Relaxed point defects in IrLi2ClI18Y14O14 (P-1)

Each is one defect in a periodic cell, named by the atoms that it adds and removes. Nearby atoms may have rearranged, and its site needn't be the most stable one. Unless it was free, the lattice is the bulk crystal's, which may come from another functional.

Ca in place of one Y atom (CaCl2I36Ir2Li4O28Y27, charge -1), loosely relaxed in r2SCAN:
100
Lattice="-7.0571 -12.3391 -0.0034 -7.9765 2.6507 -11.8944 2.6749 -9.6907 -11.9041" pbc="T T T"
I -5.327 -7.04 -21.071
I -10.575 -14.044 -20.83
I -7.093 -12.294 -20.785
Y -11.451 -16.687 -19
Y -2.593 -7.929 -18.951
Y -7.99 -6.166 -18.956
Y -7.936 -14.979 -18.936
Y -9.698 -11.461 -18.886
Y -6.198 -9.73 -18.882
O -3.556 -6.154 -17.958
O -6.18 -5.287 -17.954
O -9.729 -15.841 -17.88
O -12.368 -14.969 -17.871
O -4.42 -8.8 -17.861
O -7.978 -19.41 -17.838
O -7.075 -16.69 -17.849
O -6.173 -14.077 -17.839
O -8.826 -13.217 -17.823
O -11.49 -12.321 -17.825
O -7.935 -10.57 -17.752
O -10.597 -9.682 -17.842
O -7.054 -7.927 -17.844
O -5.303 -11.435 -17.745
Y -8.809 -17.617 -16.843
Y -5.28 -15.902 -16.843
Y -10.595 -14.108 -16.764
Y -8.861 -8.789 -16.75
Y -5.265 -6.996 -16.82
Y -7.068 -3.537 -16.804
Y -7.079 -12.385 -16.709
Y -3.482 -10.557 -16.747
I -6.146 -18.446 -14.945
I -8.013 -14.989 -14.857
I -13.251 -13.298 -14.896
I -4.414 -13.314 -14.905
I -0.919 -11.478 -14.887
I -9.772 -11.442 -14.879
I -11.468 -7.894 -14.925
I -2.625 -7.904 -14.921
I -7.934 -6.125 -14.943
I -4.419 -4.427 -14.922
I -6.175 -9.694 -14.633
I -3.366 -19.553 -11.922
Li -5.659 -18.106 -11.93
Cl -5.279 -15.86 -11.899
Li -4.907 -13.613 -11.922
I -7.21 -12.179 -11.903
I -3.67 -10.753 -11.905
I -12.561 -10.748 -11.88
Ir -6.161 -9.687 -11.897
Ir 2.663 -9.699 -11.91
I -8.657 -8.629 -11.886
I 0.18 -8.647 -11.927
I -5.122 -7.194 -11.901
Li -7.428 -5.759 -11.851
Cl -7.067 -3.51 -11.937
Li -6.707 -1.264 -11.9
I -9.02 0.155 -11.9
I -6.165 -9.684 -9.182
I -7.921 -14.971 -8.884
I -4.414 -13.257 -8.862
I -9.761 -11.554 -8.873
I -0.888 -11.479 -8.88
I -11.496 -7.9 -8.916
I -2.573 -7.912 -8.927
I 0.913 -6.093 -8.91
I -7.938 -6.021 -8.913
I -4.348 -4.352 -8.937
I -6.244 -0.933 -8.858
Y -3.492 -10.59 -7.062
Ca -8.865 -8.82 -7.124
Y -5.289 -7.006 -7.093
Y -5.291 -15.837 -6.993
Y -7.092 -12.368 -6.974
Y -1.763 -5.275 -7.038
Y -7.087 -3.501 -6.993
Y -3.52 -1.769 -6.99
O -4.401 -8.813 -6.062
O -5.278 -11.454 -5.972
O -1.745 -9.699 -5.966
O -7.001 -7.914 -6.026
O -0.868 -7.055 -5.976
O -3.532 -6.163 -5.978
O -6.175 -5.27 -5.981
O -8.824 -13.241 -5.856
O -7.906 -10.637 -5.887
O 0.003 -4.406 -5.929
O -2.647 -3.538 -5.925
O -5.31 -2.636 -5.926
O -4.432 -0.008 -5.944
O -6.183 -14.088 -5.84
Y -4.364 -13.203 -4.852
Y -9.738 -11.413 -4.872
Y -6.171 -9.638 -4.938
Y -2.662 -7.926 -4.92
Y -4.422 -4.42 -4.867
Y -0.91 -2.69 -4.806
I -5.263 -7.066 -3.007
I -1.786 -5.325 -2.976
I -7.058 -12.355 -2.722

Ca in place of one Y atom (CaCl2I36Ir2Li4O28Y27, charge +1), loosely relaxed in r2SCAN:
100
Lattice="-7.0571 -12.3391 -0.0034 -7.9765 2.6507 -11.8944 2.6749 -9.6907 -11.9041" pbc="T T T"
I -5.315 -7.061 -21.084
I -10.588 -14.004 -20.83
I -7.095 -12.277 -20.774
Ca -11.221 -16.762 -19.364
Y -7.91 -14.941 -18.961
Y -2.59 -7.944 -18.977
Y -9.708 -11.488 -18.884
Y -6.182 -9.653 -18.89
O -3.515 -6.186 -17.981
O -7.917 -19.381 -17.888
O -7.027 -16.729 -17.907
O -9.66 -15.804 -17.902
O -6.976 -7.69 -17.888
O -6.022 -4.73 -17.858
O -12.599 -15.605 -17.846
O -6.166 -14.068 -17.832
O -8.803 -13.187 -17.805
O -11.555 -12.531 -17.833
O -5.299 -11.4 -17.765
O -7.915 -10.491 -17.764
O -10.623 -9.733 -17.838
O -4.413 -8.779 -17.832
Y -8.836 -17.588 -16.867
Y -5.273 -15.869 -16.816
Y -8.869 -8.759 -16.774
Y -5.132 -6.95 -16.784
Y -10.469 -14.179 -16.717
Y -7.048 -12.334 -16.711
Y -3.483 -10.551 -16.733
Y -7.328 -3.472 -16.491
I -6.15 -18.465 -14.961
I -7.933 -14.987 -14.879
I -13.231 -13.309 -14.911
I -4.386 -13.291 -14.903
I -9.774 -11.457 -14.912
I -0.909 -11.441 -14.881
I -11.455 -7.905 -14.934
I -2.613 -7.893 -14.929
I -7.907 -6.153 -14.944
I -4.333 -4.419 -14.867
I -6.157 -9.693 -14.644
Cl -7.086 -3.526 -12.065
I -3.344 -19.567 -11.863
Li -5.659 -18.118 -11.894
Cl -5.292 -15.87 -11.907
Li -4.924 -13.625 -11.921
I -7.223 -12.181 -11.927
I -12.55 -10.766 -11.897
I -3.685 -10.767 -11.877
Ir -6.173 -9.695 -11.91
I 0.197 -8.658 -11.921
I -8.656 -8.625 -11.93
I -5.115 -7.211 -11.907
Li -7.416 -5.776 -11.867
Li -6.71 -1.284 -11.864
I -9.012 0.155 -11.922
Ir -7.972 2.631 -11.899
I -6.21 -9.683 -9.179
I -11.298 -7.94 -8.999
I -7.927 -14.963 -8.871
I -9.734 -11.524 -8.883
I -0.892 -11.458 -8.859
I -2.633 -7.925 -8.912
I 0.808 -6.082 -8.909
I -7.908 -6.02 -8.921
I -4.34 -4.351 -8.922
I -6.229 -0.925 -8.857
I -4.43 -13.278 -8.831
Y -3.531 -10.621 -7.061
Y -8.855 -8.814 -7.077
Y -0.114 -8.748 -7.113
Y -5.291 -6.997 -7.097
Y -5.405 -15.867 -7.037
Y -7.098 -12.379 -6.998
Y -1.791 -5.272 -7.012
Y -7.085 -3.482 -6.996
Y -3.529 -1.765 -6.983
O -4.439 -8.83 -6.055
O -7.05 -7.938 -6.059
O -7.933 -10.58 -5.953
O -1.771 -9.698 -5.991
O -3.551 -6.168 -5.954
O -6.186 -5.276 -5.976
O -6.201 -14.125 -5.875
O -5.311 -11.484 -5.946
O -0.902 -7.063 -5.904
O -0.02 -4.411 -5.856
O -2.654 -3.527 -5.898
O -5.313 -2.627 -5.921
O -4.426 0.012 -5.942
O -8.82 -13.214 -5.849
Y -4.383 -13.275 -4.865
Y -9.747 -11.422 -4.852
Y -6.171 -9.66 -4.911
Y -2.727 -7.949 -4.893
Y -4.445 -4.41 -4.852
Y -0.944 -2.65 -4.772
I -5.308 -7.094 -3.014
I -1.885 -5.317 -2.887
I -7.023 -12.354 -2.734
